Relaxed surfaces of PNi16Sn3SeCuTeGe (I4mm)

Miller indices refer to the conventional cell with roughly a = 3.7 Å, c = 45.9 Å. A slab's termination, or an adsorbate's site, needn't be the most stable one. Unless it was free, the lattice is the bulk crystal's, which may come from another functional.

A (112) slab (4 Cu, 4 Ge, 64 Ni, 4 P, 4 Se, 12 Sn and 4 Te atoms), relaxed in r2SCAN with the first 37 atoms held:
96
Lattice="5.2184 0 0 0 23.1295 0 0 0 24.2635" pbc="T T F"
Ni 1.305 8.462 10.149
Ni 3.914 8.462 10.149
Ge 0 19.902 10.135
Ni 2.609 19.873 10.132
P 2.609 22.834 10.468
Sn 0 2.808 10.82
Ni 2.609 2.843 10.824
Ni 1.305 14.427 10.826
Ni 3.914 14.427 10.826
Ni 2.609 6.45 11.234
Sn 0 6.487 11.238
Ni 1.305 18.093 11.243
Ni 3.914 18.093 11.243
Se 2.609 9.819 11.616
Cu 0 10.106 11.649
Ni 1.305 21.411 11.619
Ni 3.914 21.411 11.619
Ni 1.305 0.817 11.907
Ni 3.914 0.817 11.907
Te 0 12.657 11.938
Ni 1.305 4.499 12.325
Ni 3.914 4.499 12.325
Ni 0 16.125 12.332
Sn 2.609 16.09 12.328
Ni 1.305 8.167 12.742
Ni 3.914 8.167 12.742
Ni 0 19.578 12.724
Ge 2.609 19.608 12.727
P 0 22.54 13.06
Ni 0 2.549 13.417
Sn 2.609 2.513 13.413
Ni 1.305 14.132 13.419
Ni 3.914 14.132 13.419
Ni 0 6.155 13.826
Sn 2.609 6.193 13.83
Ni 1.305 17.799 13.835
Ni 3.914 17.799 13.835
Sn 2.609 16.719 6.998
Ni 0 16.825 7.249
Ni 1.191 4.964 7.393
Ni 4.027 4.964 7.393
Ni 1.282 8.647 7.697
Ni 3.936 8.647 7.697
Ni 0 20.186 7.703
Ge 2.609 20.17 7.739
P 0 23.111 7.937
Sn 2.609 2.973 8.075
Ni 1.259 14.913 8.179
Ni 3.959 14.913 8.179
Ni 0 3.059 8.305
Sn 2.609 6.726 8.551
Ni 0 6.717 8.654
Ni 1.325 18.359 8.651
Ni 3.893 18.359 8.651
Se 0 10.155 8.779
Cu 2.609 10.422 8.89
Te 2.609 13.071 9.092
Ni 1.303 21.736 9.075
Ni 3.916 21.736 9.075
Ni 1.309 1.109 9.309
Ni 3.909 1.109 9.309
Ni 1.33 4.769 9.775
Ni 3.888 4.769 9.775
Sn 0 16.385 9.783
Ni 2.609 16.455 9.766
Ni 1.311 21.142 14.136
Ni 3.907 21.142 14.136
Se 0 9.506 14.23
Cu 2.609 9.762 14.387
Ni 1.29 0.539 14.457
Ni 3.928 0.539 14.457
Te 2.609 12.351 14.552
Ni 1.308 4.204 14.95
Ni 3.91 4.204 14.95
Ni 2.609 15.788 14.98
Sn 0 15.747 15.078
Ni 2.609 19.349 15.22
Ge 0 19.356 15.306
Ni 1.265 7.892 15.369
Ni 3.953 7.892 15.369
P 2.609 22.222 15.613
Ni 2.609 2.209 15.959
Ni 1.328 13.77 16.015
Ni 3.89 13.77 16.015
Sn 0 2.29 16.124
Ni 1.36 17.598 16.214
Ni 3.859 17.598 16.214
Ni 2.609 6.025 16.379
Sn 0 5.828 16.485
Cu 0 9.799 16.644
Ni 1.266 20.853 16.623
Ni 3.952 20.853 16.623
Ni 1.276 0.212 16.871
Ni 3.943 0.212 16.871
Se 2.609 8.271 17.198
Te 0 12.218 17.395
